Relaxed structures from a DFT study of gaseous WF5(SH); name: pentafluoro(sulfanyl)tungsten

They can include metastable forms and fragments. An ion may have rearranged or come apart. Learned potentials proposed many of the starting structures.

The neutral form of WF5(SH) (5 F, 1 H, 1 S and 1 W atoms, singlet), relaxed in ωB97X-D3(BJ):
8
pbc="F F F"
W 0.283 0.262 -0.105
F -0.491 0.694 -1.722
F 1.582 -0.721 -0.944
F 1.182 1.882 -0.311
F -1.171 0.962 0.769
F 1.192 0.172 1.497
S -0.739 -1.834 0.087
H -1.839 -1.419 0.73

The cation of WF5(SH) (5 F, 1 H, 1 S and 1 W atoms, charge +1, doublet), relaxed in ωB97X-D3(BJ):
8
pbc="F F F"
W 0.459 0.401 0.047
F -0.473 0.612 -1.496
F 1.443 -0.881 -0.775
F 1.578 1.785 -0.153
F -0.88 1.259 0.919
F 1.073 -0.196 1.643
S -1.162 -1.638 0.4
H -2.036 -1.343 -0.586

The anion of WF5(SH) (5 F, 1 H, 1 S and 1 W atoms, charge -1, doublet), relaxed in ωB97X-D3(BJ):
8
pbc="F F F"
W 0.292 0.226 -0.112
F -0.52 0.591 -1.754
F 1.723 -0.677 -1.017
F 1.222 1.915 -0.315
F -1.139 1.138 0.794
F 1.192 0.038 1.514
S -0.845 -1.855 0.129
H -1.927 -1.376 0.76

The neutral form of WF4(SH) (4 F, 1 H, 1 S and 1 W atoms, doublet), relaxed in ωB97X-D3(BJ):
7
pbc="F F F"
W 0.144 -0.434 -0.2
F 1.102 -0.236 -1.819
F 1.669 -1.034 0.615
F -0.806 -0.72 1.416
F -1.247 -1.183 -1.126
S -0.081 1.802 -0.018
H -0.781 1.804 1.132

The cation of WF4(SH) (4 F, 1 H, 1 S and 1 W atoms, charge +1, singlet), relaxed in ωB97X-D3(BJ):
7
pbc="F F F"
W 0.134 -0.434 -0.186
F 1.02 -0.11 -1.728
F 1.621 -1.123 0.554
F -0.768 -0.649 1.37
F -1.17 -1.285 -1.085
S -0.077 1.801 -0.044
H -0.76 1.801 1.118

The anion of WF4(SH) (4 F, 1 H, 1 S and 1 W atoms, charge -1, triplet), relaxed in ωB97X-D3(BJ):
7
pbc="F F F"
W 0.147 -0.369 -0.212
F 1.168 -0.159 -1.914
F 1.667 -1.209 0.554
F -0.863 -0.712 1.482
F -1.179 -1.334 -1.167
S -0.118 1.919 0.055
H -0.822 1.865 1.201
